Relaxed surfaces of Sc2Rh6B (Fm-3m)

Miller indices refer to the conventional cell with roughly a = 8.0 Å. A slab's termination, or an adsorbate's site, needn't be the most stable one. Unless it was free, the lattice is the bulk crystal's, which may come from another functional.

A (111) slab (2 B, 12 Rh and 4 Sc atoms), relaxed in RPBE:
18
Lattice="5.7104 0 0 -2.8552 4.9453 0 0 0 21.9695" pbc="T T F"
Rh 0 1.712 7.502
Rh -1.373 4.09 7.502
Rh 1.373 4.09 7.502
Sc 2.855 1.648 7.579
B 0 0 8.645
Sc 0 3.297 9.772
Rh 1.472 0.85 9.879
Rh 4.238 0.85 9.879
Rh 2.855 3.246 9.879
Rh 2.855 0.051 12.091
Rh 1.472 2.447 12.091
Rh 4.238 2.447 12.091
Sc 0 0 12.197
B 0 3.297 13.325
Sc 2.855 1.648 14.39
Rh 0 1.585 14.467
Rh -1.482 4.153 14.467
Rh 1.482 4.153 14.467

A (111) slab with CO added as an adsorbate (2 B, 1 C, 1 O, 12 Rh and 4 Sc atoms), relaxed in RPBE with the first 9 atoms held:
20
Lattice="5.7104 0 0 -2.8552 4.9453 0 0 0 21.9695" pbc="T T F"
Sc 2.855 1.648 6.329
Rh 0 1.712 6.252
Rh -1.373 4.09 6.252
Rh 1.373 4.09 6.252
B 0 0 7.395
Sc 0 3.297 8.522
Rh 1.472 0.85 8.629
Rh 4.238 0.85 8.629
Rh 2.855 3.246 8.629
Sc 0 0 10.944
Rh 2.855 0.058 10.863
Rh 1.478 2.444 10.863
Rh 4.232 2.443 10.863
B -0.003 3.295 12.061
Sc 2.855 1.648 13.14
Rh 0 1.545 13.21
Rh -1.517 4.173 13.209
Rh 1.515 4.172 13.204
C 2.853 4.944 14.712
O 2.846 4.94 15.9
